Relaxed structures: P4/mmm MnAl(101) on P63/mmc Ti3AlC2(0001)

2 cells of MnAl(101) on 6 of Ti3AlC2(0001), with [010] along [1-100]; the film is strained by +2.4% and −4.8% in the plane and +1.3% along its normal. The learned potential PET-MAD placed the film on the substrate, for up to three pairs of terminations. DFT then relaxed up to 6 Å on each side of the interface, with the rest of the substrate held and the rest of the film rigid, and the same atoms of each slab alone.

The interface (36 Al, 24 C, 24 Mn and 36 Ti atoms), relaxed in r2SCAN+rVV10:
120
Lattice="0 5.3121 0 -9.2008 0 0 0 0 43.2" pbc="T T F"
Al -7.664 2.655 6.737
Al -4.597 2.655 6.737
Al -1.53 2.655 6.737
Al -9.197 5.311 6.737
Al -6.13 5.311 6.737
Al -3.063 5.311 6.737
Ti -6.135 1.77 8.976
Ti -3.068 1.77 8.976
Ti -0.001 1.77 8.976
Ti -7.669 4.426 8.976
Ti -4.602 4.426 8.976
Ti -1.535 4.426 8.976
C -7.668 0.884 10.065
C -4.601 0.884 10.065
C -1.534 0.884 10.065
C -6.135 3.54 10.065
C -3.068 3.54 10.065
C -0.001 3.54 10.065
Ti -6.136 0 11.345
Ti -3.069 0 11.345
Ti -0.002 0 11.345
Ti -7.669 2.656 11.345
Ti -4.602 2.656 11.345
Ti -1.535 2.656 11.345
C -6.134 1.771 12.634
C -3.067 1.771 12.634
C 0 1.771 12.634
C -7.667 4.427 12.634
C -4.6 4.427 12.634
C -1.534 4.427 12.634
Ti -7.667 0.885 13.712
Ti -4.6 0.885 13.712
Ti -1.534 0.885 13.712
Ti -6.134 3.541 13.712
Ti -3.067 3.541 13.712
Ti 0 3.541 13.712
Al -6.134 0 15.993
Al -3.067 0 15.993
Al 0 0 15.993
Al -7.667 2.656 15.993
Al -4.6 2.656 15.993
Al -1.534 2.656 15.993
Ti -7.667 0.885 18.273
Ti -4.6 0.885 18.273
Ti -1.534 0.885 18.273
Ti -6.134 3.541 18.273
Ti -3.067 3.541 18.273
Ti 0 3.541 18.273
C -6.136 1.773 19.349
C -3.068 1.771 19.346
C 0 1.774 19.349
C -7.669 4.427 19.346
C -4.6 4.43 19.349
C -1.536 4.429 19.349
Ti -6.132 0.001 20.638
Ti -3.068 0.004 20.634
Ti -0.008 0.003 20.638
Ti -7.668 2.66 20.634
Ti -4.608 2.659 20.638
Ti -1.531 2.657 20.638
C -7.672 0.882 21.926
C -4.611 0.889 21.926
C -1.53 0.893 21.928
C -6.13 3.549 21.928
C -3.072 3.538 21.926
C -0.011 3.545 21.926
Ti -9.183 1.777 23.011
Ti -6.152 1.781 23.004
Ti -3.08 1.768 22.98
Ti -7.68 4.424 22.98
Ti -4.583 4.433 23.011
Ti -1.552 4.437 23.004
Al -7.556 0.43 25.399
Al -2.963 0.367 25.353
Al -7.563 3.023 25.353
Al -2.956 3.086 25.399
Mn -5.173 1.73 25.472
Mn -0.736 1.723 25.51
Mn -5.336 4.379 25.51
Mn -0.572 4.386 25.472
Al -4.624 0.392 27.644
Al -0.024 0.407 27.649
Mn -6.912 1.729 27.633
Al -0.024 3.048 27.644
Al -4.624 3.063 27.649
Mn -2.311 4.385 27.633
Mn -2.35 1.728 27.651
Mn -6.951 4.384 27.651
Al -6.301 0.401 29.846
Al -1.701 0.398 29.845
Mn -8.593 1.728 29.84
Al -6.301 3.054 29.845
Al -1.701 3.057 29.846
Mn -3.993 4.384 29.84
Mn -4.004 1.727 29.855
Mn -8.604 4.383 29.855
Al -7.969 0.401 32.052
Al -3.369 0.401 32.052
Mn -5.669 1.729 32.052
Mn -1.069 1.729 32.052
Al -7.969 3.057 32.052
Al -3.369 3.057 32.052
Mn -5.669 4.385 32.052
Mn -1.069 4.385 32.052
Al -5.144 0.401 34.267
Al -0.543 0.401 34.267
Mn -7.444 1.729 34.267
Mn -2.844 1.729 34.267
Al -5.144 3.057 34.267
Al -0.543 3.057 34.267
Mn -7.444 4.385 34.267
Mn -2.844 4.385 34.267
Al -6.919 0.401 36.483
Al -2.319 0.401 36.483
Mn -4.619 1.729 36.483
Mn -0.018 1.729 36.483
Al -6.919 3.057 36.483
Al -2.319 3.057 36.483
Mn -4.619 4.385 36.483
Mn -0.018 4.385 36.483

The strained slab of P4/mmm MnAl(101) alone (24 Al and 24 Mn atoms), relaxed in r2SCAN+rVV10:
48
Lattice="0 5.3121 0 -9.2008 0 0 0 0 25.6" pbc="T T F"
Al -7.865 0.462 7.202
Al -3.265 0.462 7.202
Al -7.865 3.118 7.202
Al -3.265 3.118 7.202
Mn -5.567 1.79 7.251
Mn -0.967 1.79 7.251
Mn -5.567 4.446 7.251
Mn -0.967 4.446 7.251
Al -4.883 0.462 9.489
Al -0.283 0.462 9.489
Mn -7.197 1.79 9.518
Mn -2.596 1.79 9.518
Al -4.883 3.118 9.489
Al -0.283 3.118 9.489
Mn -7.197 4.446 9.518
Mn -2.596 4.446 9.518
Al -6.599 0.462 11.703
Al -1.998 0.462 11.703
Mn -8.901 1.79 11.699
Mn -4.301 1.79 11.699
Al -6.599 3.118 11.703
Al -1.998 3.118 11.703
Mn -8.901 4.446 11.699
Mn -4.301 4.446 11.699
Al -8.247 0.462 13.908
Al -3.646 0.462 13.908
Mn -5.947 1.79 13.908
Mn -1.346 1.79 13.908
Al -8.247 3.118 13.908
Al -3.646 3.118 13.908
Mn -5.947 4.446 13.908
Mn -1.346 4.446 13.908
Al -5.421 0.462 16.123
Al -0.821 0.462 16.123
Mn -7.722 1.79 16.123
Mn -3.121 1.79 16.123
Al -5.421 3.118 16.123
Al -0.821 3.118 16.123
Mn -7.722 4.446 16.123
Mn -3.121 4.446 16.123
Al -7.197 0.462 18.339
Al -2.596 0.462 18.339
Mn -4.896 1.79 18.339
Mn -0.296 1.79 18.339
Al -7.197 3.118 18.339
Al -2.596 3.118 18.339
Mn -4.896 4.446 18.339
Mn -0.296 4.446 18.339

The interface (36 Al, 24 C, 24 Mn and 36 Ti atoms), relaxed in r2SCAN+rVV10:
120
Lattice="0 5.3121 0 -9.2008 0 0 0 0 43.2" pbc="T T F"
Ti -7.669 0.886 6.851
Ti -4.602 0.886 6.851
Ti -1.535 0.886 6.851
Ti -6.135 3.542 6.851
Ti -3.068 3.542 6.851
Ti -0.001 3.542 6.851
C -6.134 1.771 7.89
C -3.067 1.771 7.89
C 0 1.771 7.89
C -7.668 4.427 7.89
C -4.601 4.427 7.89
C -1.534 4.427 7.89
Ti -6.136 0.001 9.208
Ti -3.069 0.001 9.208
Ti -0.002 0.001 9.208
Ti -7.669 2.657 9.208
Ti -4.602 2.657 9.208
Ti -1.535 2.657 9.208
C -7.666 0.886 10.486
C -4.599 0.886 10.486
C -1.532 0.886 10.486
C -9.2 3.542 10.486
C -6.133 3.542 10.486
C -3.066 3.542 10.486
Ti -6.134 1.771 11.559
Ti -3.067 1.771 11.559
Ti 0 1.771 11.559
Ti -7.667 4.427 11.559
Ti -4.6 4.427 11.559
Ti -1.534 4.427 11.559
Al -6.134 0 13.839
Al -3.067 0 13.839
Al 0 0 13.839
Al -7.667 2.656 13.839
Al -4.6 2.656 13.839
Al -1.534 2.656 13.839
Ti -6.134 1.771 16.12
Ti -3.067 1.771 16.12
Ti 0 1.771 16.12
Ti -7.667 4.427 16.12
Ti -4.6 4.427 16.12
Ti -1.534 4.427 16.12
C -7.667 0.885 17.198
C -4.6 0.885 17.198
C -1.534 0.885 17.198
C -6.134 3.541 17.198
C -3.067 3.541 17.198
C 0 3.541 17.198
Ti -3.064 0.003 18.487
Ti -0.006 0 18.488
Ti -1.534 2.65 18.487
Ti -7.665 2.659 18.487
Ti -4.606 2.656 18.488
Ti -6.134 5.306 18.487
C -6.134 1.792 19.774
C -3.052 1.757 19.771
C -0.022 1.76 19.771
C -7.652 4.413 19.77
C -4.622 4.415 19.771
C -1.534 4.448 19.774
Ti -7.671 0.885 20.803
Ti -4.602 0.881 20.823
Ti -3.07 3.541 20.804
Ti -0.001 3.538 20.823
Ti -1.538 0.883 20.939
Ti -6.139 3.539 20.938
Al -6.131 0.683 23.084
Al -8.212 2.317 23.096
Al -3.946 2.299 23.091
Al -1.531 3.339 23.084
Al -8.547 4.955 23.091
Al -3.611 4.973 23.096
Mn -7.645 0.907 25.299
Mn -3.068 0.938 25.335
Mn -7.668 3.593 25.335
Mn -3.045 3.563 25.299
Al -5.385 2.238 25.375
Al -0.725 2.216 25.39
Al -5.325 4.872 25.39
Al -0.785 4.894 25.375
Al -7.03 2.236 27.538
Al -2.421 2.243 27.54
Al -7.021 4.899 27.54
Al -2.429 4.893 27.538
Mn -4.728 0.913 27.572
Mn -0.116 0.906 27.561
Mn -4.716 3.562 27.561
Mn -0.128 3.569 27.572
Mn -1.784 0.908 29.749
Mn -6.384 3.565 29.749
Mn -6.383 0.91 29.755
Al -8.685 2.236 29.756
Al -4.083 2.237 29.757
Mn -1.783 3.566 29.755
Al -8.683 4.893 29.757
Al -4.084 4.892 29.756
Mn -8.046 0.908 31.959
Mn -3.446 0.908 31.959
Al -5.746 2.236 31.959
Al -1.146 2.236 31.959
Mn -8.046 3.564 31.959
Mn -3.446 3.564 31.959
Al -5.746 4.893 31.959
Al -1.146 4.893 31.959
Mn -5.221 0.908 34.175
Mn -0.621 0.908 34.175
Al -7.521 2.236 34.175
Al -2.921 2.236 34.175
Mn -5.221 3.564 34.175
Mn -0.621 3.564 34.175
Al -7.521 4.893 34.175
Al -2.921 4.893 34.175
Mn -6.996 0.908 36.391
Mn -2.396 0.908 36.391
Al -4.696 2.236 36.391
Al -0.095 2.236 36.391
Mn -6.996 3.564 36.391
Mn -2.396 3.564 36.391
Al -4.696 4.893 36.391
Al -0.095 4.893 36.391
